Relaxed surfaces of Pt2Au13 (P-1)

Miller indices refer to the conventional cell with roughly a = 5.0 Å, b = 7.2 Å, c = 7.7 Å, alpha = 107.4°, beta = 96.3°, gamma = 90.1°. A slab's termination, or an adsorbate's site, needn't be the most stable one. Unless it was free, the lattice is the bulk crystal's, which may come from another functional.

A (112) slab with O2H added as an adsorbate (52 Au, 1 H, 2 O and 8 Pt atoms), relaxed in r2SCAN with the first 30 atoms held:
63
Lattice="8.7438 0 0 -4.3604 12.4471 0 0 0 21.4125" pbc="T T F"
Au 7.292 0.813 5.825
Au 1.53 0.865 5.811
Au 0.027 3.33 5.797
Au 2.998 3.31 5.818
Au 5.871 3.308 5.831
Au 1.531 5.809 5.833
Au 4.414 5.849 5.831
Au 2.926 8.368 5.839
Au -1.423 5.849 5.891
Au 0.073 8.341 5.921
Au 4.414 10.824 5.885
Au -1.372 10.853 5.891
Pt 4.442 0.831 6.034
Au -2.851 8.366 5.956
Pt 1.481 10.843 6.041
Au 7.367 2.507 8.238
Au 1.51 2.557 8.211
Au 0.042 5.043 8.236
Au 0.079 0.025 8.26
Au 2.952 0.024 8.294
Au 5.887 0.03 8.333
Au 4.429 2.546 8.275
Au 3.002 5.036 8.262
Au 5.9 5.018 8.268
Pt -1.413 7.515 8.293
Au 1.534 7.49 8.291
Au 4.441 7.526 8.277
Pt -2.842 9.996 8.306
Au 0.035 9.961 8.326
Au 2.992 9.998 8.29
Au 0.06 1.728 10.608
Au 2.994 1.7 10.602
Au 5.869 1.712 10.648
Au 1.519 4.202 10.617
Pt 4.42 4.182 10.592
Au 5.871 6.642 10.619
Au 0.029 6.682 10.615
Pt 2.973 6.65 10.615
Au -1.428 9.135 10.649
Au 4.416 9.15 10.641
Au -2.849 11.623 10.623
Au -1.387 4.164 10.662
Au 1.532 9.129 10.669
Au 0.077 11.615 10.69
Au 2.968 11.674 10.661
Pt 1.497 0.858 12.852
Au 4.414 5.803 12.94
Pt 0.08 3.311 13.009
Au 2.98 3.296 12.981
Au 5.875 3.34 13.028
Au 1.498 5.867 12.964
Au 2.994 8.323 13.013
Au 4.406 0.833 13.092
Au 7.356 0.862 13.07
Au -1.395 5.843 13.052
Au -2.856 8.324 13.074
Au 0.03 8.366 13.077
Au 1.54 10.814 13.104
Au 4.447 10.839 13.072
Au -1.424 10.852 13.08
O 0.152 3.303 14.988
O 0.748 4.497 15.494
H -0.033 5.048 15.67

A (03-1) slab (65 Au and 10 Pt atoms), relaxed in r2SCAN:
75
Lattice="4.9952 0 0 2.4578 21.752 0 0 0 23.7795" pbc="T T F"
Au 4.059 21.635 7.044
Au 4.073 1.357 7.114
Au 1.531 2.819 7.113
Au 4.047 4.274 7.144
Au 1.578 5.776 7.082
Au 4.082 7.222 7.139
Au 1.56 8.72 7.112
Au 4.057 10.147 7.136
Au 4.068 12.985 7.135
Au 6.548 14.45 7.105
Au 4.062 15.884 7.09
Au 4.018 18.724 7.103
Au 6.527 20.155 7.092
Pt 1.56 11.574 7.297
Pt 6.547 17.321 7.284
Au 2.402 1.362 9.482
Pt 4.888 2.808 9.515
Au 2.359 4.244 9.502
Au 4.883 5.675 9.519
Au 2.391 7.159 9.505
Au 2.393 13.013 9.54
Au 2.389 15.902 9.538
Au 4.866 17.343 9.544
Pt 2.369 18.787 9.52
Au 4.87 20.208 9.503
Au 7.36 21.661 9.473
Au 4.892 8.625 9.559
Au 2.366 10.075 9.561
Au 4.876 11.517 9.593
Au 4.898 14.442 9.565
Au 0.723 1.395 11.836
Au 3.237 2.828 11.849
Pt 0.719 4.264 11.842
Au 3.183 20.217 11.835
Au 3.21 5.697 11.885
Au 5.708 7.158 11.89
Au 3.21 8.62 11.895
Pt 5.701 10.052 11.937
Au 3.184 11.489 11.931
Au 5.698 12.922 11.944
Au 3.195 14.401 11.898
Au 5.696 15.852 11.945
Au 3.178 17.319 11.888
Au 5.7 18.75 11.891
Au 5.683 21.668 11.881
Au 4.028 1.304 14.24
Au 1.545 2.8 14.187
Au 4.054 4.242 14.218
Au 1.529 5.692 14.221
Au 4.013 18.726 14.235
Au 6.49 20.166 14.241
Au 3.98 21.627 14.214
Au 4.029 7.158 14.275
Au 1.538 8.642 14.26
Au 4.062 10.073 14.278
Pt 1.532 11.508 14.265
Au 4.018 12.955 14.297
Au 6.514 14.407 14.307
Au 4.009 15.861 14.276
Pt 6.509 17.281 14.259
Pt 4.861 2.743 16.482
Pt 2.332 18.748 16.496
Au 2.353 1.332 16.645
Au 2.363 4.17 16.643
Au 2.338 7.095 16.641
Au 2.374 10.043 16.636
Au 4.861 5.597 16.668
Au 4.843 8.541 16.698
Au 4.89 11.498 16.667
Au 2.347 12.96 16.665
Au 4.82 14.434 16.736
Au 2.351 15.914 16.688
Au 4.861 17.345 16.677
Au 4.816 20.185 16.69
Au 7.325 21.619 16.675

A (2-10) slab (65 Au and 10 Pt atoms), relaxed in r2SCAN:
75
Lattice="7.6485 0 0 -2.8596 14.2561 0 0 0 23.7171" pbc="T T F"
Au 0.011 0.04 7.117
Au 2.217 1.892 7.085
Au 7.064 2.834 7.064
Au 4.348 3.805 7.111
Au 1.569 4.727 7.054
Au 3.745 6.656 7.113
Au 1.022 7.631 7.107
Au -1.685 8.623 7.128
Au 3.204 9.551 7.054
Au 0.467 10.58 7.086
Au -2.263 11.487 7.064
Au 2.597 12.459 7.087
Au 6.489 5.737 7.159
Pt 4.903 0.972 7.268
Pt -0.094 13.385 7.264
Au 3.718 11.102 9.447
Au 0.55 1.668 9.503
Au 5.452 2.637 9.515
Au 2.711 3.574 9.495
Au -0.061 4.514 9.509
Pt 4.875 5.461 9.511
Au 2.126 6.375 9.509
Pt -0.605 7.323 9.497
Au 4.328 8.251 9.483
Au 1.562 9.202 9.459
Au -1.164 10.176 9.497
Au 0.988 12.1 9.536
Au -1.756 13.019 9.507
Au 3.162 13.995 9.535
Au 3.286 0.713 9.557
Au 5.437 7.03 11.838
Au -0.063 8.947 11.824
Au 4.847 9.911 11.838
Au 2.082 10.858 11.838
Pt -0.64 11.801 11.841
Au 1.671 0.357 11.879
Au 6.555 1.304 11.879
Au 3.816 2.268 11.893
Au 1.062 3.21 11.86
Au 5.965 4.185 11.879
Au 3.257 5.118 11.854
Au 0.496 6.098 11.864
Au 2.692 8.006 11.857
Au 4.271 12.736 11.859
Pt 1.534 13.67 11.877
Au 4.918 1.04 14.22
Au -0.574 2.964 14.234
Pt 4.359 3.892 14.22
Au 1.628 4.84 14.208
Pt -1.122 5.754 14.206
Au 3.815 6.701 14.208
Au 1.042 7.641 14.222
Au -1.699 8.579 14.202
Au 3.203 9.547 14.214
Au 0.468 10.502 14.16
Au -2.268 11.476 14.182
Au 2.65 12.453 14.21
Au -0.094 13.372 14.182
Au 0.035 0.113 14.27
Au 2.191 2.014 14.259
Pt -1.149 10.243 16.449
Pt 0.988 12.086 16.453
Au 3.287 0.636 16.631
Au 5.439 2.592 16.59
Au 2.732 3.584 16.61
Au 0.009 4.559 16.605
Au 4.913 5.478 16.558
Au -0.594 7.41 16.606
Au 1.537 9.323 16.632
Au 3.743 11.175 16.601
Au -1.703 13.013 16.63
Au 0.549 1.664 16.663
Au 2.185 6.489 16.663
Au 4.338 8.382 16.653
Au 3.157 13.984 16.654

A (11-3) slab (65 Au and 10 Pt atoms), relaxed in r2SCAN:
75
Lattice="8.7438 0 0 -1.3695 12.5313 0 0 0 23.698" pbc="T T F"
Au 1.424 0.738 7.142
Au 4.402 0.801 7.143
Au 7.279 0.768 7.13
Au 0.047 3.324 7.115
Au 2.91 3.304 7.087
Au 7.308 5.803 7.092
Au 1.509 5.858 7.074
Au 4.402 5.861 7.095
Au 0.054 8.331 7.067
Au 5.889 8.343 7.068
Au 1.515 10.799 7.114
Au 4.434 10.764 7.083
Au 5.842 3.3 7.152
Pt 2.957 8.313 7.257
Pt 7.372 10.816 7.268
Au -0.021 1.616 9.516
Au 2.898 1.592 9.484
Pt 5.839 1.628 9.517
Au 1.495 4.135 9.507
Au 4.37 4.114 9.495
Au 7.284 4.085 9.52
Au 0.017 6.617 9.472
Au 2.938 6.611 9.521
Au 5.883 6.628 9.505
Au 4.422 9.116 9.507
Au 7.337 9.138 9.495
Au 1.496 9.157 9.514
Pt 0.06 11.637 9.518
Au 5.882 11.65 9.496
Au 2.975 11.657 9.486
Au 4.374 2.439 11.826
Pt 7.263 2.426 11.847
Au 0.005 4.917 11.843
Au 5.854 9.942 11.841
Au 0.046 9.953 11.849
Au 1.5 12.448 11.842
Au 4.442 12.493 11.823
Au 7.362 12.477 11.847
Au 1.456 2.458 11.855
Pt 2.942 4.949 11.851
Au 5.831 4.936 11.872
Au 1.473 7.43 11.851
Au 4.394 7.413 11.875
Au 7.336 7.458 11.856
Au 2.981 9.964 11.857
Au 4.322 0.747 14.193
Au 1.444 0.758 14.226
Au 7.267 0.764 14.177
Au -0.034 3.24 14.191
Au 2.921 3.29 14.178
Au 5.834 3.261 14.203
Pt 4.366 5.747 14.181
Au 1.482 5.759 14.182
Au 7.307 5.783 14.214
Au 5.861 8.249 14.212
Pt 0.032 8.269 14.18
Au 2.954 8.256 14.202
Au 7.339 10.75 14.184
Au 1.499 10.769 14.203
Au 4.413 10.79 14.191
Pt 1.463 9.091 16.43
Pt 5.879 11.593 16.441
Au 4.363 4.075 16.546
Au -0.048 1.517 16.624
Au 5.803 1.514 16.603
Au 2.896 1.572 16.606
Au 1.414 4.051 16.583
Au 7.294 4.071 16.611
Au 0.037 6.637 16.556
Au 2.926 6.607 16.568
Au 5.803 6.574 16.555
Au 4.401 9.142 16.615
Au 7.32 9.108 16.584
Au 0.038 11.575 16.631
Au 2.947 11.563 16.63

A (112) slab (65 Au and 10 Pt atoms), relaxed in r2SCAN:
75
Lattice="8.7438 0 0 4.3834 12.4471 0 0 0 23.7819" pbc="T T F"
Au 7.306 0.805 7.082
Au 1.538 0.858 7.078
Au 2.999 3.3 7.107
Au 5.879 3.295 7.106
Au 8.783 3.316 7.085
Au 4.423 5.83 7.104
Au 10.289 5.797 7.114
Au 2.94 8.351 7.086
Au 4.428 10.812 7.126
Au 7.381 10.845 7.123
Au 7.33 5.832 7.159
Au 5.906 8.346 7.195
Au 8.83 8.323 7.153
Pt 4.444 0.823 7.282
Pt 10.236 10.832 7.27
Au 0.094 0.027 9.508
Au 2.959 0.021 9.544
Au 1.516 2.548 9.516
Au 4.429 2.542 9.542
Au 7.383 2.505 9.518
Au 3.005 5.032 9.549
Au 5.908 5.008 9.539
Au 8.795 5.036 9.51
Au 4.452 7.516 9.523
Pt 7.339 7.507 9.537
Au 10.283 7.487 9.543
Pt 5.912 9.987 9.531
Au 8.78 9.954 9.538
Au 11.748 9.991 9.509
Au 5.897 0.03 9.551
Au 2.998 1.716 11.914
Au 5.884 1.733 11.882
Au 8.847 1.729 11.91
Au 1.549 4.23 11.893
Pt 4.434 4.207 11.886
Au 7.375 4.188 11.905
Pt 3.009 6.683 11.896
Au 5.894 6.661 11.889
Au 8.812 6.702 11.876
Au 4.445 9.175 11.868
Au 7.34 9.161 11.872
Au 10.303 9.157 11.899
Au 8.833 11.642 11.907
Au 5.913 11.669 11.891
Au 11.737 11.696 11.874
Au 7.407 0.937 14.244
Au 5.904 3.404 14.239
Pt 8.848 3.383 14.245
Au 4.439 5.859 14.233
Au 10.279 5.882 14.243
Au 3.014 8.348 14.24
Au 4.484 10.87 14.238
Au 10.29 10.86 14.231
Pt 1.531 0.904 14.251
Au 4.439 0.899 14.273
Au 2.991 3.374 14.258
Au 7.392 5.855 14.272
Au 5.927 8.342 14.266
Au 8.804 8.385 14.264
Au 7.349 10.864 14.273
Pt 5.951 0.059 16.512
Pt 11.743 10.067 16.5
Au 1.538 2.544 16.587
Au 7.357 2.567 16.629
Au 8.857 5.059 16.623
Au 0.062 0.046 16.659
Au 3.015 0.078 16.656
Au 4.503 2.54 16.696
Au 3.02 5.06 16.678
Au 5.898 5.093 16.668
Au 4.444 7.59 16.675
Au 7.404 7.575 16.697
Au 10.308 7.595 16.676
Au 5.905 10.032 16.704
Au 8.881 10.085 16.7
